Relaxed structures from a DFT study of these cases:
- an O vacancy with added 2 Cl near the interface of amorphous SiO2 on amorphous InGaZnO4
- an O vacancy near the interface of amorphous SiO2 on amorphous InGaZnO4

They can include metastable forms and reference structures, such as a clean host or a free molecule. Learned potentials proposed many of the starting structures, and made any amorphous part.

A periodic cell (Cl2Ga20In20O149Si35Zn20, charge +2), relaxed in r2SCAN:
246
Lattice="11 0 0 0 11 0 0 0 26.3236" pbc="T T T"
O 6.867 4.543 0.027
Si 9.314 10.094 0.097
O 7.619 9.983 0.163
O 4.689 10.274 0.234
O 9.756 0.557 0.485
O 6.721 1.906 0.491
O 1.554 7.48 0.55
O 4.633 3.772 0.646
Zn 0.473 5.793 0.568
Ga 6.286 0.162 0.74
Zn 8.826 2.145 0.694
O 2.136 2.508 0.763
O 2.006 10.405 0.83
In 5.436 5.819 0.959
O 9.574 6.013 1.039
O 6.701 7.475 1.202
O 10.009 9.049 1.159
Ga 0.919 8.794 1.871
Zn 3.022 3.909 1.968
In 8.698 7.579 1.962
In 1.86 1.033 2.207
O 9.077 3.252 2.241
O 1.105 4.78 2.209
O 6.096 10.848 2.516
Zn 4.59 9.457 2.564
O 4.334 5.477 2.71
O 2.672 8.512 2.832
Ga 10.721 3.681 2.885
O 10.938 7.548 3.105
O 6.058 2.945 3.191
O 0.718 10.315 3.17
O 3.508 10.988 3.274
O 0.507 2.109 3.413
O 3.206 2.594 3.435
Zn 7.899 2.557 3.558
Zn 3.68 7.071 3.707
O 8.212 8.604 3.734
Ga 5.593 4.603 3.802
In 5.041 1.284 3.93
Zn 0.842 5.991 3.859
Zn 7.418 10.344 3.88
O 7.062 5.732 3.954
O 5.138 8.332 4.15
Ga 2.265 9.898 4.138
O 8.595 0.861 4.271
O 10.374 4.641 4.495
In 10.684 0.652 4.688
Zn 6.825 7.513 4.804
In 10.02 8.262 4.846
O 2.435 6.237 4.946
Ga 2.596 2.288 5.147
O 6.152 10.989 5.26
O 1.828 0.63 5.388
In 8.429 5.062 5.413
O 4.809 4.701 5.467
O 7.359 3.221 5.584
O 2.751 9.089 5.697
O 10.779 9.879 5.822
O 4.333 2.013 5.897
Zn 5.003 9.416 5.858
O 8.665 7.085 6.006
O 1.883 3.637 6.218
O 0.265 7.096 6.173
O 10.148 1.915 6.334
Zn 10.903 3.716 6.252
Ga 3.162 5.023 6.255
In 7.947 1.283 6.363
Ga 1.995 7.594 6.479
Ga 5.656 3.528 6.681
O 6.201 7.998 6.768
O 8.267 10.424 7.225
In 2.039 10.56 7.225
O 9.51 4.81 7.261
O 3.226 6.489 7.397
Ga 10.046 6.686 7.537
O 4.33 10.212 7.538
Ga 4.581 1.03 7.599
O 6.198 1.897 7.629
O 6.583 4.943 7.628
Ga 7.544 8.811 7.739
Zn 10.103 9.879 7.655
O 4.005 3.968 7.911
Zn 5.37 6.611 7.913
O 2.837 1.304 8.175
O 1.692 8.691 8.197
Zn 10.421 1.728 8.328
O 9.242 8.185 8.436
O 0.38 0.062 8.475
O 8.521 2.228 8.48
Ga 2.469 3.041 8.527
Ga 7.988 4.07 8.546
O 0.639 3.268 8.774
O 0.461 6.202 8.771
In 2.342 7.032 9.38
O 4.462 7.686 9.372
O 6.91 9.231 9.441
Ga 6.901 1.54 9.466
Ga 10.855 4.711 9.618
In 4.835 9.687 9.649
O 5.159 0.762 9.695
Zn 4.886 4.193 9.799
O 9.032 4.979 9.77
O 6.665 3.375 9.957
Zn 1.097 9.749 9.991
O 3.219 3.078 10.305
O 6.422 6.111 10.471
O 3.505 5.653 10.566
In 8.614 9.176 10.621
O 2.972 10.209 10.751
O 10.374 10.271 10.765
O 7.79 0.831 10.998
In 3.439 1.202 11.129
Ga 8.079 5.826 11.13
Ga 4.896 6.877 11.065
O 1.492 8.044 11.134
O 0.494 4.934 11.35
O 9.679 2.431 11.377
Zn 2.368 4.319 11.522
O 9.146 7.272 11.573
Ga 10.619 0.864 11.717
O 1.34 1.516 11.891
In 7.507 2.819 11.945
O 4.771 8.495 12.006
O 5.548 2.203 12.232
In 0.26 6.882 12.389
Zn 10.228 3.944 12.546
O 8.262 4.624 12.488
O 7.561 9.339 12.475
In 2.745 8.98 12.725
Zn 7.925 0.159 13.055
Cl 4.907 5.504 13.127
O 9.932 0.031 13.294
O 3.618 1.008 13.283
O 2.381 4.09 13.46
O 2.216 6.798 13.458
Zn 8.549 7.925 13.455
Ga 5.789 9.139 13.477
O 6.015 0.001 13.649
Si 5.176 1.421 13.613
O 10.406 8.373 13.652
O 10.386 5.517 13.759
O 1.348 10.155 13.764
In 1.806 1.946 13.927
O 8.133 1.954 13.924
O 10.772 2.666 13.983
Si 2.96 5.49 14.041
Si 10.8 9.88 14.101
O 6.816 7.822 14.381
O 4.089 9.118 14.494
Si 9.419 2.404 14.819
O 5.393 2.356 14.876
Si 9.742 5.349 15.23
O 8.922 3.907 15.327
O 6.259 5.401 15.404
O 8.672 6.547 15.509
O 3.288 5.502 15.601
Si 7.037 6.761 15.627
O 10.246 10.002 15.632
O 2.126 2 15.894
In 6.63 3.499 15.987
O 9.634 1.495 16.129
Si 3.975 9.609 16.062
O 10.975 5.33 16.246
O 5.278 10.534 16.302
O 2.647 10.449 16.428
O 7.795 10.739 16.554
Si 9.401 10.955 16.625
O 6.573 7.472 16.994
Si 2.348 0.933 17.054
O 4.443 3.641 17.148
Si 3.543 5.012 17.125
O 4.106 8.383 17.099
Si 6.403 0.073 17.296
O 6.155 1.704 17.46
Si 0.537 5.285 17.749
O 2.084 4.774 17.771
Si 5.199 7.463 17.867
O 1.084 0.939 18.042
O 3.608 1.304 18.036
Cl 7.537 4.386 18.031
O 4.452 6.037 17.973
Si 4.783 2.372 18.12
O 9.846 10.68 18.14
O 0.478 6.803 18.31
O 10.615 4.312 18.625
O 6.298 10.498 18.794
Si 10.86 0.598 19.015
O 5.669 8.013 19.321
O 9.992 1.895 19.429
O 5.155 2.859 19.594
O 2.485 7.899 19.654
Si 1.011 7.226 19.768
Si 10.298 3.395 19.911
Si 5.726 9.523 19.951
O 4.179 9.823 20.337
O 0.406 10.869 20.329
O 3.04 4.025 20.525
O 0.028 8.283 20.494
O 1.117 5.889 20.66
O 0.613 3.334 20.847
Si 4.596 3.758 20.808
O 9.066 3.993 20.794
O 5.278 5.223 20.934
Si 3.222 8.648 20.898
Si 1.664 4.483 21.211
Si 0.536 9.602 21.303
O 6.566 9.709 21.306
O 4.017 7.521 21.754
O 2.067 9.352 21.78
Si 5.01 6.303 22.115
O 4.814 2.943 22.176
Si 8.746 3.881 22.372
O 6.459 6.9 22.462
O 7.428 2.99 22.616
O 10.69 9.86 22.628
O 1.867 4.676 22.793
Si 6.622 10.302 22.833
O 5.96 0.774 22.938
O 8.869 7.992 22.885
Si 6.009 2.367 23.096
O 10.076 3.321 23.093
O 8.509 5.345 23.096
O 8.202 10.54 23.136
Si 7.833 6.827 23.266
O 4.367 5.489 23.388
Si 9.361 9.46 23.406
O 5.954 9.316 23.904
Si 2.914 5.011 23.961
O 5.711 2.814 24.623
Si 10.546 3.385 24.642
O 2.972 3.65 24.849
O 2.382 6.301 24.8
O 0.725 2.304 24.865
O 7.569 6.895 24.878
O 9.702 9.462 24.981
O 2.841 9.061 25.118
O 2.987 0.888 25.194
O 10.897 4.891 25.197
O 9.127 3.148 25.43
Si 2.232 2.333 25.471
In 8.709 5.249 25.686
In 6.212 8.42 25.685
Si 2.767 7.553 25.754
Si 3.115 10.441 25.957
Si 5.928 3.206 26.169
O 4.321 7.285 26.25

A periodic cell (Cl2Ga20In20O149Si35Zn20, charge +2), relaxed in r2SCAN:
246
Lattice="11 0 0 0 11 0 0 0 26.3236" pbc="T T T"
O 6.867 4.537 0.059
Si 9.299 10.098 0.129
O 7.603 9.984 0.206
O 4.617 10.286 0.341
O 6.69 1.903 0.44
O 9.749 0.557 0.518
O 4.61 3.779 0.613
Zn 0.469 5.779 0.603
O 1.547 7.465 0.574
Zn 8.812 2.153 0.66
Ga 6.26 0.166 0.754
O 2.06 2.533 0.752
O 1.924 10.407 0.828
In 5.43 5.813 0.973
O 9.579 5.988 1.103
O 6.745 7.433 1.201
O 9.992 9.041 1.183
Zn 2.994 3.928 1.934
Ga 0.862 8.81 1.887
In 8.718 7.565 2.033
In 1.782 1.045 2.188
O 9.115 3.181 2.264
O 1.072 4.79 2.276
Zn 4.504 9.515 2.493
O 6.074 10.905 2.539
O 4.311 5.484 2.713
O 2.547 8.538 2.857
Ga 10.699 3.691 2.971
O 6.058 2.982 3.211
O 10.838 7.571 3.172
O 0.643 10.378 3.181
O 3.433 0.007 3.258
O 3.206 2.61 3.367
O 0.584 2.175 3.587
Zn 7.88 2.541 3.558
Zn 3.593 7.091 3.656
Ga 5.559 4.623 3.828
O 8.154 8.61 3.795
In 4.981 1.319 3.885
Zn 0.754 6.015 3.916
Zn 7.343 10.362 3.946
O 7.043 5.742 3.995
O 5.051 8.366 4.046
Ga 2.193 9.936 4.166
O 8.55 0.867 4.316
O 10.283 4.647 4.579
In 10.629 0.645 4.74
Zn 6.699 7.532 4.72
O 2.393 6.25 4.937
In 9.942 8.275 4.94
Ga 2.429 2.312 5.011
O 6.023 0.039 5.29
O 1.817 0.611 5.412
O 4.792 4.765 5.501
In 8.353 5.088 5.51
O 7.286 3.238 5.678
O 2.715 9.075 5.699
O 4.239 2.096 5.811
Zn 4.912 9.403 5.805
O 10.84 9.855 5.869
O 1.806 3.643 6.15
Ga 3.097 4.996 6.22
O 0.219 7.041 6.208
O 8.623 7.108 6.154
Zn 10.83 3.707 6.35
In 7.877 1.279 6.414
O 10.084 1.905 6.375
Ga 1.948 7.582 6.474
Ga 5.594 3.53 6.706
O 6.12 7.979 6.673
O 8.267 10.303 6.991
Ga 4.488 1.001 7.326
In 1.962 10.527 7.253
O 9.386 4.813 7.409
O 3.149 6.442 7.401
O 4.278 10.201 7.526
Ga 10.027 6.68 7.612
Ga 7.52 8.744 7.634
O 6.069 1.842 7.691
O 6.474 4.931 7.739
Zn 10.048 9.903 7.679
Zn 5.271 6.614 7.81
O 3.922 3.937 7.88
O 2.839 1.263 8.183
O 1.637 8.63 8.201
Zn 10.349 1.703 8.37
O 0.331 0.049 8.522
O 8.43 2.176 8.508
Ga 2.417 2.993 8.516
O 9.214 8.187 8.498
Ga 7.927 4.049 8.612
O 0.586 3.268 8.692
O 0.361 6.156 8.872
O 4.447 7.694 9.299
O 6.904 9.296 9.314
In 2.321 6.958 9.383
Ga 6.767 1.48 9.548
In 4.818 9.695 9.604
Zn 4.864 4.158 9.692
Ga 10.83 4.615 9.727
O 5.117 0.701 9.957
O 6.628 3.344 9.985
Zn 1.046 9.618 9.983
O 8.982 4.666 10.076
O 3.142 3.043 10.296
O 3.669 5.638 10.534
O 6.577 6.308 10.53
In 8.573 8.976 10.547
O 2.883 10.105 10.71
O 10.341 10.111 10.804
O 7.851 0.856 10.987
In 3.287 1.106 11.024
Ga 4.973 6.959 10.968
O 1.543 7.93 11.149
O 0.699 4.949 11.32
O 10.158 2.477 11.382
Ga 8.05 5.739 11.364
In 8.145 2.821 11.627
Zn 2.587 4.386 11.583
O 9.207 7.138 11.624
Ga 10.669 0.724 11.67
O 4.804 8.58 11.925
O 1.405 1.287 12.012
O 5.796 2.141 12.278
In 0.252 6.826 12.379
O 7.579 9.201 12.405
Cl 5.123 3.702 12.512
Zn 0.098 3.701 12.724
O 7.848 4.533 12.738
In 2.776 8.943 12.711
Zn 7.99 0.106 12.858
O 3.753 0.912 13.196
O 9.958 10.996 13.313
Cl 4.745 6.102 13.361
Ga 5.875 9.061 13.433
O 2.294 4.364 13.496
Zn 8.589 7.915 13.485
O 6.173 10.92 13.598
Si 5.266 1.243 13.675
O 10.411 5.37 13.688
O 2.034 7.045 13.678
O 10.44 8.339 13.658
O 8.33 2.043 13.914
O 1.367 10.132 13.879
In 1.835 1.282 14.082
Si 10.783 9.829 14.143
O 0.029 2.484 14.207
Si 2.78 5.718 14.203
O 6.897 7.824 14.499
O 4.185 9.164 14.473
In 6.971 3.668 14.6
O 5.542 2.224 14.879
Si 9.601 2.348 14.923
Si 9.894 5.323 15.209
O 9.117 3.871 15.443
O 8.798 6.496 15.494
O 6.422 5.319 15.55
O 3.219 5.661 15.727
Si 7.167 6.714 15.699
O 10.261 9.934 15.671
O 2.317 1.878 15.912
Si 4.143 9.602 16.07
O 9.712 1.421 16.219
O 0.156 5.402 16.189
O 5.398 10.594 16.289
O 2.804 10.39 16.52
O 7.883 10.666 16.693
Si 9.473 10.889 16.714
O 4.345 8.341 17.041
O 4.415 3.677 17.074
O 6.764 7.323 17.131
Si 2.557 0.896 17.151
Si 3.58 5.044 17.194
Si 6.484 0.151 17.345
O 6.344 1.769 17.477
Si 0.59 5.353 17.746
O 2.12 4.829 17.877
Si 5.342 7.424 17.926
Si 4.97 2.482 18.009
O 1.296 0.912 18.145
O 3.835 1.332 18.056
O 4.526 6.037 18.057
O 10.04 10.628 18.189
O 0.482 6.871 18.305
O 10.568 4.392 18.542
O 6.311 10.539 18.83
Si 0.005 0.614 19.044
O 10.111 1.931 19.328
O 5.744 8.04 19.37
O 5.303 3.076 19.474
O 2.501 7.97 19.641
Si 10.35 3.436 19.832
Si 1.027 7.298 19.76
Si 5.759 9.56 19.982
O 4.207 9.843 20.359
O 0.454 10.955 20.431
O 3.123 4.124 20.514
O 0.052 8.357 20.496
O 1.151 5.96 20.649
O 0.678 3.412 20.749
Si 4.688 3.839 20.743
O 9.094 3.964 20.72
Si 3.241 8.676 20.909
O 5.377 5.292 20.964
Si 1.723 4.551 21.17
Si 0.569 9.646 21.351
O 6.576 9.736 21.357
O 4.01 7.527 21.759
O 2.097 9.366 21.815
O 4.885 2.952 22.076
Si 5.027 6.34 22.146
Si 8.774 3.902 22.304
O 7.478 2.991 22.583
O 6.437 6.987 22.555
O 10.724 9.871 22.684
O 1.878 4.705 22.765
O 8.88 8.025 22.887
Si 6.641 10.338 22.877
O 5.978 0.807 22.974
O 8.512 5.38 22.966
Si 6.042 2.406 23.056
O 10.106 3.378 23.053
O 8.225 10.572 23.164
Si 7.864 6.839 23.252
O 4.371 5.489 23.39
Si 9.375 9.481 23.432
Si 2.913 5.013 23.952
O 5.97 9.386 23.984
O 5.721 2.902 24.569
Si 10.533 3.406 24.616
O 0.695 2.304 24.836
O 2.946 3.639 24.826
O 2.396 6.292 24.82
O 7.638 6.869 24.876
O 9.682 9.459 25.015
O 2.828 9.057 25.148
O 2.959 0.888 25.222
O 10.889 4.894 25.219
O 9.104 3.155 25.388
Si 2.193 2.336 25.459
In 8.716 5.245 25.745
In 6.275 8.381 25.694
Si 2.764 7.545 25.78
Si 3.069 10.44 25.988
Si 5.911 3.221 26.135
O 4.327 7.297 26.279

A periodic cell (Cl2Ga20In20O149Si35Zn20), relaxed in r2SCAN:
246
Lattice="11 0 0 0 11 0 0 0 26.3236" pbc="T T T"
Si 9.327 10.087 0.127
O 7.635 9.982 0.195
O 4.709 10.276 0.155
O 6.727 1.907 0.402
O 9.777 0.559 0.457
O 1.567 7.471 0.525
Zn 8.847 2.149 0.641
O 4.645 3.778 0.573
Zn 0.495 5.784 0.576
Ga 6.277 0.172 0.699
O 2.164 2.509 0.708
O 2.03 10.415 0.781
In 5.443 5.799 0.98
O 9.6 6.021 1.027
O 6.714 7.445 1.185
O 10.022 9.044 1.182
Ga 0.912 8.757 1.883
Zn 3.003 3.907 1.951
In 8.703 7.563 1.962
In 1.852 1.024 2.157
O 9.041 3.305 2.166
O 1.087 4.769 2.205
O 6.048 10.867 2.464
Zn 4.582 9.453 2.585
O 4.285 5.451 2.692
O 2.66 8.503 2.813
Ga 10.686 3.674 2.862
O 5.99 2.948 3.131
O 10.926 7.517 3.108
O 0.699 10.288 3.125
O 3.483 10.976 3.244
O 0.43 2.063 3.277
O 3.126 2.573 3.391
Zn 7.84 2.58 3.455
Zn 3.648 7.062 3.713
O 8.2 8.657 3.657
Ga 5.563 4.595 3.805
O 7.019 5.736 3.84
Zn 7.381 10.367 3.825
In 4.993 1.292 3.913
Zn 0.803 5.958 3.9
O 5.116 8.313 4.137
Ga 2.234 9.906 4.126
O 8.547 0.903 4.177
O 10.366 4.598 4.498
In 10.636 0.649 4.608
Zn 6.822 7.53 4.771
In 9.98 8.269 4.827
O 2.405 6.237 4.949
Ga 2.53 2.277 5.123
O 6.112 10.996 5.194
O 1.771 0.605 5.314
In 8.424 5.077 5.306
O 7.283 3.304 5.524
O 4.782 4.741 5.472
O 2.658 9.066 5.677
O 4.262 2.045 5.826
O 8.556 7.092 5.821
Zn 4.987 9.448 5.845
O 10.686 9.903 5.802
O 10.139 1.901 6.225
O 1.845 3.656 6.168
O 0.198 7.059 6.163
In 7.931 1.333 6.265
Ga 3.127 5.019 6.256
Zn 10.828 3.722 6.398
Ga 1.928 7.582 6.502
Ga 5.614 3.573 6.699
O 6.138 8.028 6.767
In 1.908 10.54 7.198
O 8.127 10.483 7.246
O 9.344 4.933 7.263
O 3.158 6.466 7.418
O 6.116 1.873 7.477
O 4.222 10.248 7.48
Ga 4.441 1.081 7.55
Ga 10.019 6.706 7.574
Zn 9.969 9.906 7.634
O 6.433 4.969 7.753
Ga 7.455 8.838 7.777
Zn 5.244 6.693 7.894
O 2.667 1.349 7.982
O 3.954 3.915 7.966
O 8.486 2.338 8.204
O 1.611 8.652 8.171
Zn 10.315 1.684 8.285
O 9.161 8.19 8.303
Ga 2.28 3.072 8.429
O 0.266 0.025 8.495
O 0.39 3.392 8.469
Ga 7.986 4.133 8.516
O 0.353 6.203 8.844
Ga 6.831 1.501 9.201
In 2.249 7.038 9.436
O 4.387 7.74 9.386
O 6.775 9.157 9.473
O 5.018 0.858 9.574
In 4.715 9.762 9.589
Zn 5.083 4.386 9.719
Ga 10.81 4.669 9.719
O 6.764 3.276 9.85
O 8.966 4.816 9.962
Zn 1.006 9.736 10.024
O 2.378 2.965 10.232
O 8.018 0.715 10.327
O 3.47 5.725 10.568
O 6.309 6.011 10.551
O 2.882 10.232 10.648
In 8.343 9.676 10.729
In 3.248 1.261 11.021
O 10.357 10.198 10.959
Ga 4.842 6.951 11.08
O 1.448 8.055 11.198
Ga 7.948 5.677 11.327
O 0.55 4.976 11.369
O 9.955 2.442 11.594
In 7.898 2.555 11.558
Zn 2.498 4.355 11.577
O 9.013 7.115 11.72
Cl 4.681 3.316 11.816
Ga 10.641 0.769 11.898
O 4.746 8.564 12.076
O 1.384 1.28 12.152
In 0.134 6.86 12.382
O 6.518 1.296 12.466
O 7.707 4.361 12.624
O 7.507 9.454 12.626
Zn 10.939 3.728 12.813
In 2.723 8.947 12.807
O 3.858 0.717 13.092
Cl 4.774 5.926 13.395
Zn 8.52 7.968 13.419
O 2.213 4.311 13.533
O 9.906 10.993 13.504
Zn 7.89 0.19 13.624
Si 5.373 1.102 13.623
O 2.033 6.982 13.634
Ga 5.786 9.037 13.632
O 10.308 5.412 13.748
O 10.393 8.35 13.742
O 1.357 10.136 13.975
In 1.951 1.344 14.116
Si 2.79 5.658 14.178
O 8.326 2.04 14.34
O 0.034 2.495 14.326
Si 10.781 9.82 14.265
O 6.04 10.758 14.303
In 6.874 3.646 14.453
O 6.883 7.723 14.487
O 5.333 2.347 14.627
O 4.073 9.045 14.65
Si 9.671 2.428 15.181
Si 9.905 5.394 15.302
O 6.52 5.227 15.615
O 9.233 3.944 15.662
O 3.217 5.623 15.727
O 8.816 6.549 15.661
Si 7.176 6.666 15.726
O 10.32 9.922 15.821
O 2.332 1.82 15.994
O 0.235 5.549 16.196
Si 4.04 9.473 16.234
O 9.856 1.442 16.443
O 2.744 10.333 16.679
O 5.341 10.312 16.678
O 7.916 10.696 16.69
Si 9.515 10.902 16.825
O 4.374 3.607 17.052
O 6.661 7.34 17.098
Si 2.531 0.855 17.247
Si 3.587 5.003 17.179
O 4.12 8.156 17.155
Si 6.518 0.079 17.423
O 6.277 1.69 17.414
Si 0.634 5.422 17.746
O 2.136 4.837 17.907
Si 5.28 7.361 17.949
Si 4.95 2.439 17.997
O 4.575 5.913 18.105
O 1.268 0.913 18.244
O 3.8 1.314 18.16
O 0.557 6.931 18.343
O 9.992 10.627 18.338
O 10.581 4.47 18.53
O 6.543 10.579 18.968
Si 10.967 0.652 19.135
O 10.091 1.993 19.377
O 5.359 3.078 19.432
O 5.749 8.046 19.355
O 2.59 8.04 19.665
Si 10.363 3.513 19.816
Si 1.125 7.353 19.782
Si 5.871 9.546 20.001
O 4.331 9.893 20.392
O 0.414 0.035 20.549
O 3.167 4.085 20.493
O 0.154 8.406 20.53
O 0.702 3.473 20.713
Si 4.739 3.836 20.701
O 9.131 4.069 20.729
O 1.271 6.013 20.663
O 5.389 5.306 20.934
Si 3.336 8.744 20.927
Si 1.783 4.568 21.143
O 6.686 9.642 21.383
Si 0.643 9.694 21.399
O 4.072 7.569 21.778
O 2.196 9.47 21.812
O 4.957 2.948 22.033
Si 5.067 6.348 22.128
Si 8.826 3.927 22.309
O 6.496 6.956 22.522
O 7.537 2.999 22.557
O 1.926 4.69 22.74
O 10.83 9.82 22.765
O 6.069 0.795 22.91
O 8.932 8.012 22.876
Si 6.735 10.321 22.863
Si 6.104 2.395 23.018
O 10.163 3.378 23.027
O 8.555 5.375 23.042
O 8.319 10.57 23.153
Si 7.897 6.851 23.272
O 4.411 5.493 23.366
Si 9.441 9.455 23.449
Si 2.954 5.012 23.927
O 6.053 9.376 23.958
O 5.765 2.878 24.529
Si 10.582 3.401 24.595
O 0.749 2.306 24.813
O 3.003 3.634 24.784
O 2.416 6.293 24.775
O 7.652 6.905 24.883
O 9.709 9.409 25.029
O 3.002 0.881 25.129
O 2.857 9.046 25.085
O 10.93 4.89 25.189
Si 2.257 2.328 25.421
O 9.149 3.143 25.352
In 8.74 5.234 25.695
Si 2.787 7.545 25.739
In 6.243 8.407 25.701
Si 3.133 10.438 25.911
Si 5.944 3.223 26.097
O 4.339 7.275 26.241
O 6.886 4.551 26.32

A periodic cell (Cl2Ga20In20O149Si35Zn20, charge +1, net moment 1 μB), relaxed in r2SCAN:
246
Lattice="11 0 0 0 11 0 0 0 26.3236" pbc="T T T"
O 6.874 4.543 0.01
Si 9.32 10.088 0.133
O 7.627 9.979 0.196
O 4.699 10.274 0.174
O 6.717 1.901 0.42
O 9.771 0.554 0.495
O 1.556 7.469 0.536
Zn 8.836 2.147 0.644
O 4.632 3.769 0.588
Zn 0.476 5.78 0.586
Ga 6.272 0.165 0.716
O 2.139 2.509 0.725
O 2.021 10.409 0.803
In 5.425 5.803 0.954
O 9.578 6.008 1.042
O 6.691 7.454 1.192
O 10.007 9.035 1.188
Zn 3.005 3.901 1.95
Ga 0.906 8.758 1.884
In 8.68 7.559 1.961
In 1.846 1.02 2.172
O 9.063 3.261 2.199
O 1.083 4.763 2.22
O 6.054 10.849 2.486
Zn 4.58 9.441 2.594
O 4.302 5.451 2.69
O 2.663 8.495 2.825
Ga 10.695 3.662 2.891
O 10.934 7.514 3.114
O 0.698 10.287 3.146
O 6.016 2.927 3.151
O 3.482 10.972 3.268
O 0.485 2.082 3.373
O 3.157 2.575 3.401
Zn 7.86 2.545 3.485
Zn 3.656 7.05 3.711
O 8.19 8.608 3.701
Ga 5.573 4.584 3.788
Zn 7.386 10.337 3.841
In 5.006 1.275 3.926
O 7.035 5.714 3.905
Zn 0.808 5.954 3.895
Ga 2.237 9.888 4.133
O 8.559 0.865 4.214
O 5.117 8.304 4.16
O 10.36 4.591 4.527
In 10.639 0.636 4.643
Zn 6.821 7.498 4.807
In 9.989 8.24 4.833
O 2.415 6.212 4.95
Ga 2.517 2.261 5.106
O 6.13 10.981 5.229
O 1.767 0.593 5.356
In 8.409 5.037 5.377
O 4.784 4.689 5.451
O 7.299 3.238 5.559
O 2.663 9.058 5.693
O 4.245 1.994 5.846
O 10.663 9.883 5.82
O 8.61 7.052 5.907
Zn 4.997 9.419 5.861
O 1.846 3.614 6.218
Ga 3.14 4.993 6.245
O 0.221 7.053 6.171
In 7.915 1.284 6.303
O 10.118 1.889 6.28
Zn 10.837 3.699 6.373
Ga 1.95 7.56 6.499
Ga 5.628 3.541 6.689
O 6.162 7.996 6.782
In 1.922 10.521 7.212
O 9.394 4.863 7.32
O 8.129 10.482 7.346
O 3.163 6.436 7.42
Ga 4.454 1.036 7.539
O 6.11 1.848 7.532
Ga 10.003 6.692 7.548
O 4.245 10.21 7.511
O 6.503 4.958 7.671
Zn 9.981 9.882 7.651
Ga 7.468 8.807 7.8
O 3.975 3.911 7.891
Zn 5.308 6.619 7.918
O 2.703 1.294 8.096
O 1.637 8.639 8.197
Zn 10.325 1.675 8.305
O 8.47 2.288 8.333
Ga 2.332 3.046 8.412
O 9.175 8.175 8.353
O 0.281 0.01 8.501
O 0.481 3.308 8.618
Ga 7.946 4.103 8.557
O 0.353 6.187 8.833
Ga 6.818 1.473 9.275
In 2.279 6.981 9.411
O 4.399 7.701 9.365
O 6.791 9.134 9.498
O 5.02 0.808 9.647
In 4.732 9.717 9.623
Ga 10.793 4.667 9.696
Zn 4.845 4.163 9.786
O 6.655 3.275 9.882
O 8.955 4.753 10.009
Zn 1.018 9.669 9.984
O 2.907 3.076 10.194
O 7.905 0.694 10.544
O 6.389 6.068 10.544
O 3.538 5.681 10.586
In 8.393 9.612 10.71
O 2.877 10.192 10.724
O 10.385 10.19 10.929
In 3.281 1.214 11.02
Ga 4.903 6.941 11.047
O 1.485 8.003 11.163
O 0.593 4.955 11.336
Ga 7.979 5.714 11.338
O 9.967 2.448 11.521
In 7.926 2.621 11.564
Zn 2.493 4.369 11.605
O 9.065 7.142 11.713
Ga 10.666 0.78 11.82
O 4.801 8.606 11.991
O 1.39 1.405 12.062
Cl 4.825 3.501 12.172
O 6.151 1.618 12.304
In 0.167 6.866 12.365
O 7.584 9.444 12.625
Zn 10.897 3.744 12.744
O 7.765 4.401 12.655
In 2.75 8.96 12.746
O 3.782 0.826 13.151
Cl 4.76 6.112 13.433
Zn 8.567 7.944 13.449
O 9.973 0.022 13.464
O 2.257 4.366 13.531
O 2.015 7.038 13.647
Ga 5.82 9.049 13.553
Zn 7.992 0.112 13.655
Si 5.29 1.196 13.665
O 10.332 5.421 13.715
O 10.436 8.368 13.722
O 1.39 10.178 13.914
In 1.886 1.387 14.088
O 6.098 10.84 14.059
O 8.311 2.013 14.155
Si 2.786 5.726 14.193
Si 10.828 9.836 14.233
O 0.011 2.537 14.262
In 6.884 3.696 14.472
O 6.904 7.791 14.502
O 4.12 9.113 14.568
O 5.419 2.318 14.78
Si 9.626 2.416 15.067
Si 9.883 5.375 15.257
O 9.127 3.929 15.525
O 6.474 5.288 15.591
O 8.809 6.546 15.604
O 3.194 5.668 15.739
Si 7.171 6.705 15.723
O 10.333 9.953 15.777
O 2.289 1.863 15.965
O 0.184 5.462 16.19
Si 4.076 9.545 16.159
O 9.804 1.463 16.345
O 5.36 10.463 16.482
O 2.759 10.372 16.601
O 7.907 10.72 16.622
Si 9.508 10.923 16.778
O 4.386 3.65 17.058
O 6.7 7.352 17.119
O 4.216 8.26 17.11
Si 2.524 0.883 17.204
Si 3.57 5.028 17.186
Si 6.512 0.121 17.371
O 6.308 1.734 17.447
Si 0.607 5.395 17.744
O 2.116 4.821 17.894
Si 5.298 7.395 17.943
Si 4.953 2.467 17.996
O 3.805 1.333 18.103
O 4.537 5.977 18.085
O 1.264 0.903 18.207
O 0.546 6.917 18.305
O 9.975 10.657 18.287
O 10.553 4.464 18.541
O 6.484 10.534 18.877
Si 10.964 0.655 19.108
O 10.087 1.992 19.352
O 5.333 3.079 19.446
O 5.747 8.036 19.369
O 2.574 8.027 19.636
Si 10.342 3.505 19.828
Si 1.107 7.343 19.752
Si 5.848 9.551 19.982
O 4.305 9.888 20.365
O 0.398 0.02 20.513
O 3.142 4.082 20.495
O 0.131 8.397 20.493
O 1.244 6.003 20.636
O 0.68 3.465 20.723
Si 4.713 3.836 20.717
O 9.105 4.049 20.737
O 5.365 5.306 20.936
Si 3.313 8.735 20.903
Si 1.759 4.567 21.144
Si 0.618 9.681 21.372
O 6.674 9.691 21.351
O 4.051 7.57 21.764
O 2.169 9.457 21.785
O 4.93 2.952 22.049
Si 5.046 6.352 22.127
Si 8.803 3.925 22.321
O 6.477 6.96 22.518
O 7.512 3.003 22.574
O 1.904 4.703 22.74
O 10.804 9.815 22.735
O 6.045 0.798 22.919
O 8.911 8.016 22.89
Si 6.718 10.33 22.854
Si 6.08 2.397 23.032
O 10.143 3.379 23.037
O 8.537 5.378 23.047
O 8.301 10.575 23.151
Si 7.874 6.853 23.275
O 4.388 5.502 23.369
Si 9.425 9.462 23.446
Si 2.931 5.019 23.93
O 6.039 9.369 23.938
O 5.742 2.871 24.547
Si 10.565 3.4 24.604
O 0.73 2.304 24.826
O 2.976 3.644 24.797
O 2.392 6.3 24.778
O 7.624 6.902 24.888
O 9.711 9.434 25.027
O 2.838 9.053 25.096
O 2.989 0.886 25.154
O 10.912 4.889 25.2
Si 2.237 2.332 25.434
O 9.131 3.142 25.362
In 8.724 5.237 25.694
Si 2.768 7.548 25.74
In 6.228 8.416 25.693
Si 3.122 10.44 25.926
Si 5.933 3.214 26.111
O 4.324 7.28 26.234
